Relaxed structures: Fm-3m Au(111) on P2/c ScTaO4(010)

10 cells of Au(111) on 3 of ScTaO4(010), with [1-21] along [001]; the film is strained by +2.0% and −1.4% in the plane and −0.4% along its normal. The learned potential PET-MAD placed the film on the substrate, for up to three pairs of terminations. DFT then relaxed up to 6 Å on each side of the interface, with the rest of the substrate held and the rest of the film rigid, and the same atoms of each slab alone.

The interface (Au50O96Sc24Ta24), relaxed in r2SCAN+rVV10:
194
Lattice="0.1299 5.1068 0 -14.4101 0 0 0 0 48" pbc="T T F"
O -10.849 0.28 7.297
O -6.046 0.28 7.297
O -1.242 0.28 7.297
O -13.118 2.287 7.296
O -8.315 2.287 7.296
O -3.511 2.287 7.296
Sc -9.517 3.837 7.906
Sc -4.713 3.837 7.906
Sc 0.09 3.837 7.906
Ta -11.986 1.281 8.384
Ta -7.182 1.281 8.384
Ta -2.379 1.281 8.384
O -10.867 2.829 8.916
O -6.064 2.829 8.916
O -1.26 2.829 8.916
O -12.97 4.843 8.921
O -8.166 4.843 8.921
O -3.363 4.843 8.921
O -10.941 0.292 10.07
O -6.137 0.292 10.07
O -1.334 0.292 10.07
O -13.021 2.269 10.068
O -8.217 2.269 10.068
O -3.414 2.269 10.068
Ta -11.911 3.831 10.528
Ta -7.108 3.831 10.528
Ta -2.304 3.831 10.528
Sc -9.574 1.276 11.287
Sc -4.771 1.276 11.287
Sc 0.033 1.276 11.287
O -10.668 3.024 11.684
O -5.864 3.024 11.684
O -1.061 3.024 11.684
O -13.157 4.637 11.685
O -8.354 4.637 11.685
O -3.55 4.637 11.685
O -10.729 0.482 12.962
O -5.926 0.482 12.962
O -1.123 0.482 12.962
O -13.223 2.072 12.962
O -8.419 2.072 12.962
O -3.616 2.072 12.962
Sc -9.509 3.83 13.318
Sc -4.706 3.83 13.318
Sc 0.097 3.83 13.318
Ta -11.976 1.277 14.142
Ta -7.173 1.277 14.142
Ta -2.369 1.277 14.142
O -10.887 2.881 14.551
O -6.084 2.881 14.551
O -1.281 2.881 14.551
O -12.934 4.779 14.551
O -8.131 4.779 14.551
O -3.328 4.779 14.551
O -10.952 0.328 15.748
O -6.149 0.328 15.748
O -1.346 0.328 15.748
O -12.999 2.226 15.748
O -8.196 2.226 15.748
O -3.393 2.226 15.748
Ta -11.911 3.83 16.156
Ta -7.108 3.83 16.156
Ta -2.304 3.83 16.156
Sc -9.574 1.277 16.981
Sc -4.771 1.277 16.981
Sc 0.033 1.277 16.981
O -10.664 3.035 17.336
O -5.861 3.035 17.336
O -1.058 3.035 17.336
O -13.158 4.625 17.336
O -8.354 4.625 17.336
O -3.551 4.625 17.336
O -10.729 0.482 18.637
O -5.926 0.482 18.637
O -1.123 0.482 18.637
O -13.223 2.072 18.637
O -8.419 2.072 18.637
O -3.616 2.072 18.637
Sc -9.509 3.83 18.993
Sc -4.706 3.83 18.993
Sc 0.097 3.83 18.993
Ta -11.976 1.277 19.817
Ta -7.173 1.277 19.817
Ta -2.369 1.277 19.817
O -10.887 2.881 20.226
O -6.084 2.881 20.226
O -1.281 2.881 20.226
O -12.934 4.779 20.226
O -8.131 4.779 20.226
O -3.328 4.779 20.226
O -10.952 0.328 21.423
O -6.149 0.328 21.423
O -1.346 0.328 21.423
O -12.999 2.226 21.423
O -8.196 2.226 21.423
O -3.393 2.226 21.423
Ta -11.911 3.83 21.832
Ta -7.108 3.83 21.832
Ta -2.304 3.83 21.832
Sc -9.574 1.277 22.656
Sc -4.771 1.277 22.656
Sc 0.033 1.277 22.656
O -10.664 3.035 23.012
O -5.861 3.035 23.012
O -1.058 3.035 23.012
O -13.158 4.625 23.012
O -8.354 4.625 23.012
O -3.551 4.625 23.012
O -10.733 0.478 24.309
O -5.923 0.478 24.303
O -1.118 0.485 24.313
O -13.225 2.071 24.315
O -8.424 2.074 24.306
O -3.612 2.079 24.305
Sc -14.311 3.832 24.669
Sc -9.514 3.829 24.673
Sc -4.702 3.832 24.674
Ta -11.979 1.269 25.48
Ta -7.173 1.274 25.466
Ta -2.362 1.292 25.476
O -10.892 2.862 25.891
O -6.088 2.868 25.878
O -1.291 2.895 25.883
O -12.923 4.773 25.884
O -8.122 4.783 25.874
O -3.322 4.808 25.885
O -10.917 0.306 27.101
O -6.119 0.316 27.091
O -1.31 0.339 27.115
O -13.038 2.225 27.121
O -8.224 2.23 27.1
O -3.429 2.258 27.094
Ta -11.915 3.821 27.536
Ta -7.108 3.828 27.53
Ta -2.306 3.852 27.533
Sc -9.573 1.271 28.22
Sc -4.778 1.289 28.201
Sc 0.026 1.282 28.277
O -8.269 4.754 28.643
O -10.755 2.889 28.669
O -5.938 2.91 28.653
O -1.171 2.912 28.663
O -13.048 4.768 28.662
O -3.465 4.789 28.658
Au -3.645 0.193 31.149
Au -12.292 0.195 31.164
Au -9.416 0.225 31.163
Au -6.515 0.198 31.183
Au -0.757 0.214 31.162
Au -13.675 2.712 31.167
Au -7.92 2.726 31.195
Au -5.021 2.726 31.157
Au -2.14 2.734 31.18
Au -10.788 2.751 31.16
Au -12.219 1.885 33.535
Au -9.348 1.886 33.55
Au -3.576 1.875 33.522
Au -13.601 4.43 33.534
Au -10.721 4.429 33.516
Au -7.833 4.441 33.534
Au -4.947 4.428 33.527
Au -2.068 4.432 33.522
Au -6.458 1.893 33.556
Au -0.692 1.886 33.563
Au -13.656 1.027 35.873
Au -10.774 1.027 35.873
Au -7.892 1.027 35.873
Au -5.01 1.027 35.873
Au -2.128 1.027 35.873
Au -12.15 3.581 35.873
Au -9.268 3.581 35.873
Au -6.386 3.581 35.873
Au -3.504 3.581 35.873
Au -0.622 3.581 35.873
Au -12.229 0.165 38.233
Au -9.347 0.165 38.233
Au -6.465 0.165 38.233
Au -3.583 0.165 38.233
Au -0.701 0.165 38.233
Au -13.605 2.719 38.233
Au -10.723 2.719 38.233
Au -7.841 2.719 38.233
Au -4.959 2.719 38.233
Au -2.077 2.719 38.233
Au -12.179 1.863 40.649
Au -9.297 1.863 40.649
Au -6.415 1.863 40.649
Au -3.533 1.863 40.649
Au -0.651 1.863 40.649
Au -13.555 4.417 40.649
Au -10.673 4.417 40.649
Au -7.791 4.417 40.649
Au -4.909 4.417 40.649
Au -2.027 4.417 40.649

The strained slab of Fm-3m Au(111) alone (Au50), relaxed in r2SCAN+rVV10:
50
Lattice="0.1299 5.1068 0 -14.4101 0 0 0 0 23.04" pbc="T T F"
Au -12.293 0.2 6.809
Au -9.411 0.2 6.809
Au -6.529 0.199 6.809
Au -3.647 0.2 6.81
Au -0.764 0.201 6.809
Au -13.669 2.754 6.809
Au -10.787 2.753 6.809
Au -7.905 2.752 6.809
Au -5.023 2.753 6.81
Au -2.141 2.754 6.81
Au -12.228 1.888 9.19
Au -9.346 1.888 9.19
Au -6.465 1.888 9.19
Au -3.582 1.889 9.19
Au -0.7 1.888 9.19
Au -13.604 4.441 9.19
Au -10.723 4.442 9.19
Au -7.841 4.441 9.19
Au -4.958 4.442 9.19
Au -2.076 4.442 9.19
Au -13.668 1.023 11.527
Au -10.786 1.023 11.527
Au -7.904 1.023 11.527
Au -5.022 1.023 11.527
Au -2.14 1.023 11.527
Au -12.162 3.577 11.527
Au -9.28 3.577 11.527
Au -6.398 3.577 11.527
Au -3.516 3.577 11.527
Au -0.634 3.577 11.527
Au -12.241 0.161 13.887
Au -9.359 0.161 13.887
Au -6.477 0.161 13.887
Au -3.595 0.161 13.887
Au -0.713 0.161 13.887
Au -13.617 2.715 13.887
Au -10.735 2.715 13.887
Au -7.853 2.715 13.887
Au -4.971 2.715 13.887
Au -2.089 2.715 13.887
Au -12.191 1.859 16.302
Au -9.308 1.859 16.302
Au -6.426 1.859 16.302
Au -3.544 1.859 16.302
Au -0.662 1.859 16.302
Au -13.566 4.413 16.302
Au -10.684 4.413 16.302
Au -7.802 4.413 16.302
Au -4.92 4.413 16.302
Au -2.038 4.413 16.302
